Relaxed structures: Im-3m Nb(110) on Cmc21 BaMgF4(010)

6 cells of Nb(110) on 2 of BaMgF4(010), with [1-1-1] along [001]; the film is strained by +1.8% and +1.0% in the plane and −2.2% along its normal. The learned potential PET-MAD placed the film on the substrate, for up to three pairs of terminations. DFT then relaxed up to 6 Å on each side of the interface, with the rest of the substrate held and the rest of the film rigid, and the same atoms of each slab alone.

The interface (Ba12F48Mg12Nb30), relaxed in r2SCAN+rVV10:
102
Lattice="0 5.7646 0 -8.217 0 0 0 0 44.8" pbc="T T F"
F -6.163 4.315 6.811
F -2.054 4.315 6.811
F -6.163 1.431 7.187
F -2.054 1.431 7.187
Ba -4.111 2.891 7.675
Ba -0.003 2.891 7.675
Mg -6.162 5.606 8.252
Mg -2.054 5.606 8.252
F -4.109 5.572 8.423
F 0 5.572 8.423
F -6.163 3.886 9.333
F -2.055 3.886 9.333
F -6.163 0.961 9.885
F -2.054 0.961 9.885
F -8.216 2.664 10.714
F -4.108 2.664 10.714
Mg -6.161 2.69 10.856
Mg -2.053 2.69 10.856
Ba -4.109 5.752 11.684
Ba 0 5.752 11.684
F -6.163 4.199 12.043
F -2.054 4.199 12.043
F -6.163 1.515 12.411
F -2.054 1.515 12.411
F -4.109 4.397 13.933
F 0 4.397 13.933
F -4.109 1.317 14.301
F 0 1.317 14.301
Ba -6.163 2.869 14.66
Ba -2.054 2.869 14.66
Mg -4.109 5.569 15.486
Mg 0 5.569 15.486
F -6.163 5.54 15.61
F -2.054 5.54 15.61
F -4.109 3.819 16.416
F 0 3.819 16.416
F -4.109 0.937 17.051
F 0 0.937 17.051
F -6.163 2.657 17.856
F -2.054 2.657 17.856
Mg -4.109 2.687 17.98
Mg 0 2.687 17.98
Ba -6.163 5.752 18.806
Ba -2.054 5.752 18.806
F -4.109 4.199 19.165
F 0 4.199 19.165
F -4.109 1.515 19.533
F 0 1.515 19.533
F -6.163 4.397 21.055
F -2.054 4.397 21.055
F -6.163 1.317 21.423
F -2.054 1.317 21.423
Ba -4.11 2.867 21.797
Ba 0 2.859 21.779
F 0 5.536 22.625
Mg -6.21 5.569 22.605
Mg -2.008 5.57 22.604
F -4.11 5.547 22.742
F -6.208 3.807 23.547
F -2.01 3.861 23.631
F -6.251 0.947 24.185
F -1.969 0.961 24.166
F -4.104 2.648 24.838
Mg -2.066 2.644 25.204
F -0.011 2.615 25.203
Mg -6.167 2.682 25.162
Ba -4.105 5.609 25.58
Ba -0.015 5.71 26.1
F -6.132 4.286 26.195
F -2.143 4.132 26.406
F -2.318 1.356 26.7
F -5.869 1.537 26.71
Nb -5.458 1.79 28.911
Nb -2.69 1.001 28.957
Nb -2.638 3.915 28.982
Nb -5.319 4.671 29.131
Nb -8.142 2.842 29.23
Nb -8.16 5.734 29.385
Nb -1.325 1.921 31.325
Nb -4.025 2.827 31.287
Nb -6.751 3.754 31.339
Nb -4.043 5.72 31.308
Nb -6.725 0.894 31.353
Nb -1.357 4.785 31.36
Nb -2.673 0.908 33.598
Nb -5.412 1.869 33.598
Nb -8.151 2.829 33.598
Nb -2.673 3.79 33.598
Nb -5.412 4.751 33.598
Nb -8.151 5.712 33.598
Nb -6.784 0.908 35.904
Nb -1.306 1.869 35.904
Nb -4.045 2.829 35.904
Nb -6.784 3.79 35.904
Nb -1.306 4.751 35.904
Nb -4.045 5.712 35.904
Nb -2.679 0.904 38.087
Nb -5.418 1.865 38.087
Nb -8.156 2.825 38.087
Nb -2.679 3.786 38.087
Nb -5.418 4.747 38.087
Nb -8.156 5.708 38.087

The strained slab of Im-3m Nb(110) alone (Nb30), relaxed in r2SCAN+rVV10:
30
Lattice="0 5.7646 0 -8.217 0 0 0 0 22.4" pbc="T T F"
Nb -2.68 0.815 6.748
Nb -5.418 1.775 6.749
Nb -8.159 2.737 6.748
Nb -5.418 4.657 6.748
Nb -8.159 5.619 6.749
Nb -2.681 3.697 6.751
Nb -6.785 0.816 8.933
Nb -1.308 1.778 8.934
Nb -4.046 2.737 8.934
Nb -6.785 3.698 8.932
Nb -1.307 4.66 8.934
Nb -4.046 5.62 8.934
Nb -2.674 0.818 11.203
Nb -5.413 1.779 11.203
Nb -8.152 2.74 11.203
Nb -2.674 3.7 11.203
Nb -5.413 4.661 11.203
Nb -8.152 5.622 11.203
Nb -6.786 0.818 13.509
Nb -1.308 1.779 13.509
Nb -4.047 2.74 13.509
Nb -6.786 3.7 13.509
Nb -1.308 4.661 13.509
Nb -4.047 5.622 13.509
Nb -2.68 0.814 15.691
Nb -5.419 1.775 15.691
Nb -8.158 2.735 15.691
Nb -2.68 3.696 15.691
Nb -5.419 4.657 15.691
Nb -8.158 5.618 15.691
